Relaxed structures: Ia-3 Sc2O3(110) on Pn-3m SiC2N4(110)

2 cells of Sc2O3(110) on 2 of SiC2N4(110), with [001] along [1-10]; the film is strained by −4.6% and −4.6% in the plane and +4.3% along its normal. The learned potential PET-MAD placed the film on the substrate, for up to three pairs of terminations. DFT then relaxed up to 6 Å on each side of the interface, with the rest of the substrate held and the rest of the film rigid, and the same atoms of each slab alone.

The interface (32 C, 64 N, 144 O, 96 Sc and 16 Si atoms), relaxed in r2SCAN+rVV10:
352
Lattice="0 9.3895 0 -13.2788 0 0 0 0 53.76" pbc="T T F"
N -11.444 4.974 6.516
N -4.805 4.974 6.516
C -11.819 5.056 7.633
C -5.18 5.056 7.633
N -12.145 5.14 8.858
N -5.506 5.14 8.858
N -8.616 1.501 9.739
N -1.976 1.501 9.739
C -8.211 2.673 9.855
C -1.572 2.673 9.855
N -7.727 3.739 9.926
N -1.087 3.739 9.926
N -7.821 6.465 9.878
N -1.181 6.465 9.878
Si -6.686 5.148 9.962
Si -0.046 5.148 9.962
C -8.545 7.362 10.092
C -1.906 7.362 10.092
N -9.402 8.237 10.336
N -2.762 8.237 10.336
Si -9.59 0.442 10.491
Si -2.95 0.442 10.491
N -10.851 1.002 11.392
N -4.212 1.002 11.392
N -12.755 5.235 11.552
N -6.115 5.235 11.552
C -11.583 0.453 12.216
C -4.943 0.453 12.216
C -11.822 4.982 12.278
C -5.182 4.982 12.278
N -12.313 0 13.024
N -5.674 0 13.024
N -10.925 4.695 13.024
N -4.286 4.695 13.024
Si -6.639 0 14.39
Si 0 0 14.39
N -7.605 1.366 14.39
N -0.966 1.366 14.39
C -8.299 2.347 14.39
C -1.66 2.347 14.39
N -8.993 3.329 14.39
N -2.354 3.329 14.39
Si -9.959 4.695 14.39
Si -3.32 4.695 14.39
N -8.993 6.061 14.39
N -2.354 6.061 14.39
C -8.299 7.042 14.39
C -1.66 7.042 14.39
N -7.605 8.024 14.39
N -0.966 8.024 14.39
N -12.313 0 15.756
N -5.674 0 15.756
N -10.925 4.695 15.756
N -4.286 4.695 15.756
C -11.619 0 16.737
C -4.98 0 16.737
C -11.619 4.695 16.737
C -4.98 4.695 16.737
N -10.925 0 17.718
N -4.286 0 17.718
N -12.313 4.695 17.718
N -5.674 4.695 17.718
Si -9.959 0 19.084
Si -3.32 0 19.084
N -8.993 1.366 19.084
N -2.354 1.366 19.084
C -8.299 2.347 19.084
C -1.66 2.347 19.084
N -7.605 3.329 19.084
N -0.966 3.329 19.084
Si -6.639 4.695 19.084
Si 0 4.695 19.084
N -7.605 6.061 19.084
N -0.966 6.061 19.084
C -8.299 7.042 19.084
C -1.66 7.042 19.084
N -8.993 8.024 19.084
N -2.354 8.024 19.084
N -11.009 0.049 20.415
N -4.429 0.15 20.396
N -5.557 4.563 20.427
N -12.235 4.668 20.422
C -11.36 5.439 20.741
C -11.962 8.77 20.739
C -5.362 0.793 20.836
C -4.659 3.983 21
N -10.469 6.198 21.067
N -12.918 8.118 21.116
N -6.309 1.425 21.267
N -3.745 3.416 21.573
N -8.459 3.05 22.406
N -1.878 1.511 22.645
Si -7.222 1.898 22.643
Si -9.983 6.562 22.656
N -8.655 7.594 22.777
Si -13.047 7.697 22.78
Si -2.787 2.932 22.903
C -8.989 4.042 22.867
N -0.552 6.248 22.942
C -8.274 8.731 22.988
C -1.22 0.585 23.058
C -1.143 5.214 23.105
N -7.838 0.432 23.244
N -1.709 4.17 23.292
N -9.568 5.031 23.289
N -11.342 7.536 23.331
N -0.532 9.054 23.471
N -6.177 2.635 23.756
C -10.972 8.649 23.942
C -5.021 2.59 24.07
N -3.801 2.606 24.267
N -10.671 0.28 24.403
O -12.162 6.387 25.96
O -8.748 2.513 26.163
O -2.115 7.195 26.152
O -1.912 0.573 26.305
O -11.916 2.709 26.258
O -8.587 5.29 26.348
O -5.273 7.412 26.26
Sc -0.089 1.359 26.4
O -5.507 1.932 26.406
Sc -6.752 6.074 26.417
Sc -10.311 1.304 26.466
Sc -3.635 1.521 26.601
Sc -3.664 6.022 26.585
Sc -10.387 6.084 26.632
Sc -7.302 1.305 26.842
O -2.173 4.609 26.762
O -5.359 4.773 26.779
Sc -0.614 5.991 26.769
O -8.817 9.295 26.783
O -12.018 0.075 26.877
Sc -8.884 3.71 27.82
Sc -2.204 8.435 27.782
O -3.928 0.157 28.092
O -10.613 4.822 28.146
O -10.184 7.363 28.146
O -0.488 2.15 28.193
O -3.496 2.701 28.177
Sc -11.986 3.316 28.234
O -7.107 6.853 28.199
Sc -5.331 8.058 28.239
Sc -5.395 3.405 28.261
O -0.557 7.366 28.349
O -10.244 2.177 28.396
O -7.268 2.665 28.418
O -3.587 6.891 28.408
Sc -12.01 8.185 28.379
O -6.707 0.116 28.49
O -0.052 4.825 28.465
Sc -1.812 3.756 28.569
Sc -8.475 8.425 28.567
O -12.041 0.166 29.809
Sc -3.483 1.284 29.83
O -8.538 4.619 29.842
O -5.404 4.831 29.754
Sc -10.125 5.976 29.847
O -1.884 9.309 29.834
O -8.842 0.449 30.039
O -2.192 5.162 30.039
Sc -7.026 1.366 30.114
Sc -0.395 1.38 30.136
Sc -7.021 6.055 30.119
Sc -0.382 6.067 30.1
O -5.212 2.267 30.155
O -11.848 6.974 30.183
O -12.132 2.809 30.329
O -5.484 7.5 30.324
Sc -10.534 1.452 30.364
O -2.016 2.582 30.439
Sc -3.91 6.126 30.365
O -8.655 7.267 30.432
Sc -5.57 3.712 31.626
Sc -12.21 8.406 31.626
O -6.804 0.062 31.75
O -0.165 4.757 31.75
O -3.793 0.555 31.775
O -7.319 2.596 31.781
O -10.433 5.25 31.775
O -0.68 7.29 31.781
Sc -2.04 4.006 31.904
Sc -8.679 4.094 31.905
Sc -8.68 8.7 31.904
Sc -2.04 8.789 31.905
O -0.291 0.554 32.034
O -10.039 2.592 32.031
O -6.931 5.249 32.034
O -3.4 7.287 32.031
O -10.556 0.063 32.061
O -3.917 4.758 32.061
Sc -11.789 3.711 32.183
Sc -5.149 8.406 32.183
Sc -6.817 1.422 33.447
O -2.08 2.586 33.388
Sc -0.177 6.117 33.447
O -8.719 7.28 33.388
O -5.23 2.797 33.484
O -11.869 7.492 33.484
Sc -10.34 1.366 33.721
Sc -3.7 1.367 33.72
O -12.149 2.282 33.656
Sc -10.339 6.061 33.72
Sc -3.701 6.061 33.721
O -5.509 6.977 33.656
O -8.529 0.452 33.787
O -1.89 5.146 33.787
Sc -0.584 1.314 33.994
O -8.809 4.632 33.956
Sc -7.224 6.009 33.994
O -2.169 9.326 33.956
O -5.319 0.148 34.051
O -11.959 4.843 34.051
Sc -2.252 3.716 35.257
Sc -8.891 8.411 35.257
O -10.64 0.142 35.41
O -7.108 2.182 35.406
O -10.124 2.672 35.38
O -4.001 4.837 35.41
O -0.469 6.876 35.406
O -3.484 7.367 35.38
Sc -5.36 3.334 35.536
Sc -11.999 3.425 35.535
Sc -12 8.029 35.536
Sc -5.36 8.12 35.535
O -0.082 0.14 35.661
O -3.609 2.179 35.666
O -0.597 2.673 35.69
O -6.721 4.834 35.661
O -10.248 6.874 35.666
O -7.236 7.368 35.69
Sc -8.469 3.72 35.814
Sc -1.83 8.415 35.814
O -5.401 0.15 37.02
O -12.041 4.845 37.02
Sc -10.136 1.313 37.076
O -1.911 4.628 37.115
Sc -3.497 6.008 37.076
O -8.55 9.323 37.115
O -2.193 0.454 37.286
O -8.832 5.149 37.286
Sc -7.021 1.367 37.35
Sc -0.382 1.371 37.352
O -11.846 2.282 37.418
Sc -7.021 6.066 37.352
Sc -0.382 6.062 37.35
O -5.207 6.977 37.418
Sc -3.906 1.421 37.626
O -5.491 2.802 37.587
Sc -10.546 6.116 37.626
O -12.131 7.497 37.587
O -8.638 2.585 37.681
O -1.999 7.28 37.681
Sc -12.21 3.712 38.888
Sc -5.57 8.406 38.888
O -0.165 0.062 39.011
O -10.433 0.555 39.036
O -0.68 2.596 39.042
O -6.804 4.757 39.011
O -3.793 5.25 39.036
O -7.319 7.29 39.042
Sc -8.68 4.006 39.165
Sc -2.04 4.094 39.167
Sc -2.04 8.7 39.165
Sc -8.679 8.789 39.167
O -3.917 0.063 39.322
O -6.931 0.554 39.295
O -3.4 2.592 39.292
O -10.556 4.758 39.322
O -0.291 5.249 39.295
O -10.039 7.287 39.292
Sc -5.149 3.711 39.445
Sc -11.789 8.406 39.445
O -8.719 2.586 40.65
O -2.08 7.28 40.65
Sc -0.177 1.422 40.709
O -11.869 2.797 40.745
Sc -6.817 6.117 40.709
O -5.23 7.492 40.745
O -5.509 2.282 40.917
O -12.149 6.977 40.917
O -1.89 0.452 41.049
Sc -10.339 1.367 40.982
Sc -3.701 1.366 40.983
O -8.529 5.146 41.049
Sc -10.34 6.061 40.983
Sc -3.7 6.061 40.982
O -2.169 4.632 41.217
O -8.809 9.326 41.217
O -11.959 0.148 41.312
Sc -7.224 1.314 41.255
O -5.319 4.843 41.312
Sc -0.584 6.009 41.255
Sc -8.894 3.696 42.495
Sc -2.255 8.39 42.495
O -4.01 0.136 42.64
O -0.487 2.2 42.637
O -3.486 2.683 42.615
O -10.649 4.831 42.64
O -7.126 6.894 42.637
O -10.125 7.377 42.615
Sc -12.001 3.337 42.756
Sc -5.377 3.417 42.779
Sc -5.361 8.031 42.756
Sc -12.017 8.112 42.779
O -6.721 0.142 42.922
O -10.248 2.167 42.942
O -7.247 2.656 42.948
O -0.081 4.837 42.922
O -3.609 6.862 42.942
O -0.608 7.35 42.948
Sc -1.824 3.734 43.03
Sc -8.464 8.428 43.03
O -12.041 0.18 44.272
Sc -3.516 1.324 44.28
O -8.547 4.655 44.305
O -5.401 4.875 44.272
Sc -10.156 6.018 44.28
O -1.907 9.35 44.305
O -8.837 0.455 44.565
Sc -0.385 1.393 44.594
O -5.209 2.301 44.625
O -2.198 5.15 44.565
Sc -7.024 6.088 44.594
O -11.849 6.995 44.625
Sc -7.005 1.383 44.694
Sc -0.365 6.078 44.694
O -12.138 2.861 44.792
O -5.498 7.556 44.792
O -2.014 2.588 44.891
O -8.654 7.283 44.891
Sc -10.543 1.445 44.978
Sc -3.904 6.139 44.978
Sc -5.644 3.805 46.033
Sc -12.283 8.5 46.033
O -3.776 0.59 46.213
O -7.314 2.674 46.168
Sc -2.084 4.002 46.241
O -10.415 5.285 46.213
O -0.675 7.369 46.168
Sc -8.723 8.696 46.241
Sc -8.669 4.103 46.262
Sc -2.03 8.797 46.262
O -0.254 4.675 46.441
O -6.894 9.369 46.441
O -0.358 0.612 46.474
O -10.128 2.664 46.531
Sc -11.717 3.875 46.468
O -6.997 5.307 46.474
O -3.488 7.359 46.531
Sc -5.078 8.569 46.468
O -3.908 4.55 46.601
O -10.547 9.244 46.601

The strained slab of Ia-3 Sc2O3(110) alone (144 O and 96 Sc atoms), relaxed in r2SCAN+rVV10:
240
Lattice="0 9.3895 0 -13.2788 0 0 0 0 33.6" pbc="T T F"
O -8.952 2.689 6.589
O -2.312 7.384 6.589
O -2.113 0.756 6.737
O -5.693 2.119 6.677
O -12.097 2.902 6.677
O -8.752 5.451 6.736
O -12.332 6.815 6.679
O -5.457 7.597 6.677
Sc -0.292 1.56 6.806
Sc -6.931 6.254 6.805
Sc -10.498 1.508 6.985
Sc -3.885 1.609 7.047
Sc -3.858 6.203 6.984
Sc -10.524 6.305 7.047
O -9.013 0.088 7.167
O -12.187 0.271 7.202
Sc -7.466 1.492 7.2
O -2.373 4.783 7.167
O -5.548 4.965 7.202
Sc -0.827 6.188 7.2
Sc -9.048 3.907 8.217
Sc -2.409 8.602 8.218
O -4.146 0.312 8.537
O -10.785 5.008 8.536
O -0.667 2.328 8.597
O -3.696 2.851 8.57
O -7.306 7.022 8.597
O -10.335 7.546 8.571
Sc -12.176 3.514 8.657
Sc -5.575 3.597 8.665
Sc -5.537 8.209 8.657
Sc -12.215 8.291 8.664
O -10.427 2.361 8.821
O -7.432 2.84 8.795
O -3.787 7.056 8.821
O -0.793 7.535 8.796
O -6.891 0.299 8.868
O -0.252 4.994 8.868
Sc -2.012 3.917 8.966
Sc -8.652 8.611 8.967
O -2.084 0.091 10.242
O -12.234 0.305 10.158
O -8.724 4.786 10.242
O -5.594 4.999 10.158
Sc -3.673 1.461 10.25
Sc -10.312 6.155 10.25
O -9.028 0.624 10.438
O -2.388 5.318 10.438
Sc -7.214 1.54 10.506
Sc -0.575 1.525 10.522
Sc -7.215 6.22 10.522
Sc -0.574 6.234 10.506
O -5.403 2.439 10.559
O -12.042 7.134 10.559
O -12.321 2.965 10.731
O -5.682 7.66 10.731
Sc -10.739 1.594 10.769
O -2.197 2.744 10.836
Sc -4.099 6.289 10.769
O -8.836 7.439 10.836
Sc -5.761 3.874 12.023
Sc -12.4 8.569 12.023
O -6.995 0.225 12.147
O -0.355 4.92 12.147
O -3.984 0.718 12.172
O -7.51 2.758 12.178
O -10.623 5.413 12.172
O -0.87 7.453 12.178
Sc -2.231 4.168 12.301
Sc -8.87 4.257 12.303
Sc -8.87 8.863 12.301
Sc -2.231 8.952 12.303
O -0.482 0.717 12.431
O -10.23 2.755 12.428
O -7.121 5.411 12.431
O -3.591 7.449 12.428
O -10.746 0.225 12.458
O -4.107 4.92 12.458
Sc -11.979 3.874 12.581
Sc -5.34 8.569 12.581
Sc -7.007 1.584 13.845
O -2.27 2.748 13.786
Sc -0.368 6.279 13.845
O -8.91 7.443 13.786
O -5.42 2.96 13.881
O -12.06 7.654 13.881
Sc -10.53 1.528 14.119
Sc -3.891 1.529 14.118
O -12.339 2.445 14.053
Sc -10.53 6.224 14.118
Sc -3.891 6.223 14.119
O -5.7 7.139 14.053
O -8.719 0.614 14.185
O -2.08 5.309 14.185
O -2.36 0.099 14.353
O -5.51 0.31 14.448
Sc -0.775 1.477 14.391
O -8.999 4.794 14.353
O -12.149 5.005 14.448
Sc -7.414 6.172 14.391
Sc -2.442 3.879 15.654
Sc -9.082 8.574 15.654
O -10.831 0.305 15.807
O -7.298 2.344 15.804
O -10.314 2.835 15.778
O -4.191 4.999 15.807
O -0.659 7.039 15.804
O -3.675 7.53 15.778
Sc -5.551 3.497 15.933
Sc -12.19 3.588 15.933
Sc -12.19 8.192 15.933
Sc -5.55 8.283 15.933
O -0.272 0.302 16.059
O -3.799 2.342 16.063
O -0.787 2.836 16.087
O -6.912 4.997 16.059
O -10.438 7.037 16.063
O -7.426 7.53 16.087
Sc -8.659 3.882 16.211
Sc -2.02 8.577 16.211
O -5.592 0.312 17.417
O -12.231 5.007 17.417
O -8.741 0.096 17.512
Sc -10.327 1.476 17.474
O -2.101 4.791 17.512
Sc -3.687 6.17 17.474
O -2.383 0.617 17.683
Sc -7.212 1.53 17.747
Sc -0.572 1.534 17.749
O -9.023 5.312 17.683
Sc -7.212 6.228 17.749
Sc -0.572 6.224 17.747
O -12.037 2.444 17.816
O -5.397 7.139 17.816
Sc -4.097 1.583 18.024
O -5.682 2.965 17.984
Sc -10.736 6.278 18.024
O -12.321 7.66 17.984
O -8.829 2.748 18.079
O -2.189 7.442 18.079
Sc -12.4 3.874 19.285
Sc -5.761 8.569 19.285
O -0.355 0.225 19.409
O -10.623 0.718 19.433
O -0.87 2.758 19.439
O -6.995 4.92 19.409
O -3.984 5.413 19.433
O -7.51 7.453 19.439
Sc -8.87 4.168 19.563
Sc -2.231 4.257 19.564
Sc -2.231 8.863 19.563
Sc -8.87 8.952 19.564
O -4.107 0.225 19.719
O -7.121 0.717 19.692
O -3.591 2.755 19.689
O -10.746 4.92 19.719
O -0.482 5.411 19.692
O -10.23 7.449 19.689
Sc -5.34 3.874 19.842
Sc -11.979 8.569 19.842
O -8.91 2.748 21.047
O -2.27 7.443 21.047
Sc -0.368 1.584 21.106
O -12.06 2.96 21.142
Sc -7.007 6.279 21.106
O -5.42 7.654 21.142
O -5.7 2.445 21.314
O -12.339 7.139 21.314
O -2.08 0.614 21.446
Sc -10.53 1.529 21.379
Sc -3.891 1.528 21.38
O -8.719 5.309 21.446
Sc -10.53 6.223 21.38
Sc -3.891 6.224 21.379
O -8.999 0.099 21.614
O -2.36 4.794 21.614
O -12.149 0.31 21.71
Sc -7.414 1.477 21.653
O -5.51 5.005 21.71
Sc -0.775 6.172 21.653
Sc -9.085 3.858 22.892
Sc -2.445 8.553 22.892
O -4.2 0.299 23.037
O -0.677 2.362 23.034
O -3.676 2.845 23.013
O -10.84 4.994 23.037
O -7.316 7.057 23.034
O -10.316 7.54 23.013
Sc -12.191 3.499 23.153
Sc -5.568 3.58 23.176
Sc -5.552 8.194 23.153
Sc -12.207 8.274 23.176
O -6.911 0.305 23.319
O -10.438 2.33 23.339
O -7.437 2.818 23.346
O -0.272 5 23.319
O -3.799 7.025 23.339
O -0.798 7.513 23.346
Sc -2.015 3.896 23.427
Sc -8.654 8.591 23.427
O -2.098 0.123 24.702
O -12.231 0.342 24.67
Sc -3.707 1.486 24.677
O -8.737 4.817 24.702
O -5.592 5.037 24.67
Sc -10.346 6.181 24.677
O -9.028 0.617 24.962
Sc -0.575 1.556 24.991
O -5.4 2.463 25.022
O -2.389 5.312 24.962
Sc -7.214 6.251 24.991
O -12.039 7.158 25.022
Sc -7.195 1.546 25.091
Sc -0.556 6.241 25.091
O -12.328 3.023 25.189
O -5.689 7.718 25.189
O -2.205 2.751 25.288
O -8.844 7.446 25.288
Sc -10.734 1.607 25.375
Sc -4.094 6.302 25.375
Sc -5.834 3.967 26.431
Sc -12.474 8.662 26.431
O -3.966 0.753 26.61
O -7.505 2.837 26.565
Sc -2.275 4.164 26.638
O -10.606 5.447 26.61
O -0.865 7.532 26.565
Sc -8.914 8.859 26.638
Sc -8.86 4.265 26.659
Sc -2.22 8.96 26.659
O -7.084 0.142 26.838
O -0.445 4.837 26.838
O -0.548 0.774 26.871
O -10.318 2.827 26.928
Sc -11.908 4.037 26.865
O -7.188 5.469 26.871
O -3.679 7.521 26.928
Sc -5.268 8.732 26.865
O -10.738 0.017 26.998
O -4.098 4.712 26.998

The strained slab of Ia-3 Sc2O3(110) alone (144 O and 96 Sc atoms), relaxed in r2SCAN+rVV10:
240
Lattice="0 9.3895 0 -13.2788 0 0 0 0 33.6" pbc="T T F"
O -8.918 3.769 6.593
O -2.278 8.463 6.594
O -9.344 0.969 6.669
O -5.831 3.012 6.713
Sc -1.115 4.458 6.721
O -2.705 5.663 6.669
O -12.47 7.707 6.713
Sc -7.755 9.153 6.721
O -12.58 3.652 6.762
O -5.941 8.347 6.762
Sc -4.163 4.208 6.923
Sc -10.802 8.903 6.923
O -12.148 0.949 7.039
O -2.41 3.045 6.985
Sc -10.745 4.31 6.958
O -5.509 5.644 7.038
O -9.049 7.739 6.985
Sc -4.105 9.004 6.958
Sc -7.188 4.521 7.16
Sc -0.548 9.216 7.161
Sc -8.924 2.184 8.226
Sc -2.285 6.878 8.225
O -4.181 1.032 8.302
O -10.82 5.727 8.302
O -7.331 0.77 8.405
O -0.691 5.465 8.405
Sc -12.471 2.248 8.5
Sc -5.831 6.943 8.501
O -0.982 1.327 8.573
Sc -5.806 2.233 8.598
O -10.633 3.171 8.63
O -7.621 6.021 8.573
Sc -12.445 6.928 8.598
O -3.994 7.866 8.63
Sc -2.679 2.296 8.916
O -7.418 3.451 8.921
O -4.287 3.663 8.889
Sc -9.318 6.991 8.916
O -0.779 8.146 8.921
O -10.927 8.357 8.89
O -12.219 0.972 10.245
Sc -11.009 4.586 10.162
O -5.579 5.666 10.245
Sc -4.37 9.281 10.162
O -9.223 1.462 10.257
O -12.751 3.483 10.277
O -2.583 6.157 10.257
O -6.112 8.178 10.277
Sc -0.811 0.21 10.416
Sc -7.468 0.29 10.437
Sc -7.45 4.905 10.416
Sc -0.829 4.984 10.436
O -2.707 0.94 10.583
O -5.701 1.43 10.561
O -2.177 3.487 10.554
O -9.346 5.635 10.584
O -12.34 6.124 10.561
O -8.817 8.182 10.554
Sc -3.934 4.623 10.698
Sc -10.573 9.318 10.698
Sc -12.246 2.313 11.945
O -7.509 3.477 11.886
Sc -5.606 7.008 11.945
O -0.869 8.172 11.886
O -10.659 3.688 11.981
O -4.019 8.383 11.981
Sc -9.129 2.258 12.218
Sc -2.49 2.257 12.219
O -4.298 3.173 12.153
Sc -9.129 6.952 12.219
Sc -2.489 6.952 12.218
O -10.938 7.868 12.153
O -0.679 1.343 12.285
O -7.318 6.037 12.285
O -7.598 0.828 12.453
O -10.748 1.039 12.549
Sc -6.013 2.205 12.492
O -0.959 5.523 12.453
O -4.109 5.734 12.549
Sc -12.652 6.9 12.492
Sc -7.681 4.608 13.754
Sc -1.041 9.302 13.754
O -2.79 1.033 13.908
O -12.537 3.073 13.904
O -2.273 3.563 13.878
O -9.43 5.728 13.908
O -5.897 7.768 13.904
O -8.913 8.258 13.878
Sc -10.789 4.225 14.034
Sc -4.149 4.316 14.033
Sc -4.15 8.92 14.034
Sc -10.789 9.011 14.033
O -5.51 1.031 14.159
O -9.037 3.071 14.163
O -6.025 3.564 14.187
O -12.15 5.726 14.159
O -2.398 7.765 14.163
O -12.665 8.259 14.187
Sc -0.619 4.611 14.311
Sc -7.258 9.306 14.311
O -10.83 1.041 15.518
O -4.191 5.736 15.518
O -0.7 0.825 15.613
Sc -2.286 2.204 15.574
O -7.34 5.519 15.613
Sc -8.925 6.899 15.574
O -7.621 1.346 15.783
Sc -12.45 2.258 15.848
Sc -5.811 2.262 15.849
O -0.982 6.04 15.783
Sc -12.45 6.957 15.849
Sc -5.811 6.953 15.848
O -3.996 3.173 15.916
O -10.636 7.868 15.916
Sc -9.335 2.312 16.124
O -10.92 3.693 16.084
Sc -2.696 7.007 16.124
O -4.281 8.388 16.084
O -0.788 3.476 16.179
O -7.428 8.171 16.179
Sc -4.359 4.603 17.385
Sc -10.999 9.298 17.385
O -5.593 0.954 17.509
O -2.583 1.446 17.534
O -6.108 3.487 17.54
O -12.233 5.649 17.509
O -9.222 6.141 17.534
O -12.748 8.182 17.54
Sc -7.469 0.202 17.663
Sc -0.829 0.291 17.664
Sc -0.83 4.897 17.663
Sc -7.469 4.986 17.664
O -9.345 0.954 17.819
O -12.359 1.445 17.793
O -8.829 3.483 17.789
O -2.706 5.649 17.819
O -5.72 6.14 17.793
O -2.189 8.178 17.789
Sc -10.578 4.602 17.942
Sc -3.939 9.297 17.942
O -0.869 3.477 19.147
O -7.509 8.172 19.147
Sc -5.606 2.313 19.206
O -4.019 3.688 19.242
Sc -12.246 7.008 19.206
O -10.659 8.383 19.242
O -10.938 3.173 19.415
O -4.298 7.868 19.415
O -7.318 1.343 19.546
Sc -9.129 2.257 19.48
Sc -2.489 2.258 19.479
O -0.679 6.037 19.546
Sc -9.129 6.952 19.479
Sc -2.49 6.952 19.48
O -0.959 0.828 19.715
O -7.598 5.523 19.715
O -4.109 1.039 19.81
Sc -12.652 2.205 19.753
O -10.748 5.734 19.81
Sc -6.013 6.9 19.753
Sc -1.041 4.608 21.015
Sc -7.681 9.302 21.015
O -8.913 3.563 21.139
O -2.273 8.258 21.139
O -9.43 1.033 21.169
O -5.897 3.073 21.165
O -2.79 5.728 21.169
O -12.537 7.768 21.165
Sc -4.15 4.225 21.295
Sc -10.789 4.316 21.294
Sc -10.789 8.92 21.295
Sc -4.149 9.011 21.294
O -12.15 1.031 21.42
O -2.398 3.071 21.425
O -12.665 3.564 21.449
O -5.51 5.726 21.42
O -9.037 7.765 21.425
O -6.025 8.259 21.449
Sc -7.258 4.611 21.573
Sc -0.619 9.306 21.573
O -4.181 1.044 22.757
Sc -8.922 2.194 22.822
O -10.82 5.739 22.757
Sc -2.283 6.889 22.822
O -7.342 0.825 22.866
O -0.703 5.52 22.866
O -0.977 1.346 23.037
O -7.616 6.041 23.037
Sc -12.448 2.25 23.082
Sc -5.805 2.265 23.071
Sc -5.809 6.945 23.082
Sc -12.444 6.96 23.071
O -10.633 3.165 23.152
O -3.994 7.86 23.152
Sc -2.706 2.325 23.339
Sc -9.346 7.02 23.339
O -7.426 3.482 23.439
O -4.292 3.695 23.352
O -0.787 8.177 23.439
O -10.931 8.39 23.352
Sc -11.004 4.561 24.622
Sc -4.365 9.256 24.622
O -12.768 3.489 24.723
O -6.129 8.184 24.723
O -12.225 0.946 24.79
O -9.235 1.425 24.77
O -5.586 5.641 24.79
O -2.596 6.12 24.77
Sc -0.8 0.192 24.939
Sc -7.485 0.272 24.931
Sc -7.439 4.887 24.939
Sc -0.846 4.967 24.931
O -2.686 0.929 25.015
O -5.704 1.461 24.994
O -9.325 5.624 25.015
O -12.343 6.156 24.994
O -2.237 3.475 25.057
O -8.876 8.17 25.057
Sc -3.974 4.575 25.377
Sc -10.614 9.27 25.377
Sc -12.198 2.297 26.386
O -7.483 3.521 26.407
O -10.658 3.703 26.433
Sc -5.559 6.992 26.386
O -0.844 8.216 26.407
O -4.019 8.398 26.433
Sc -2.504 2.166 26.541
Sc -9.143 6.861 26.541
Sc -9.166 2.283 26.597
Sc -2.527 6.977 26.597
Sc -6.089 2.232 26.783
Sc -12.729 6.926 26.783
O -7.558 0.885 26.91
O -0.693 1.641 26.886
O -4.265 3.035 26.866
O -0.918 5.58 26.91
O -7.332 6.335 26.886
O -10.904 7.729 26.866
O -10.719 1.105 26.997
O -4.079 5.8 26.997
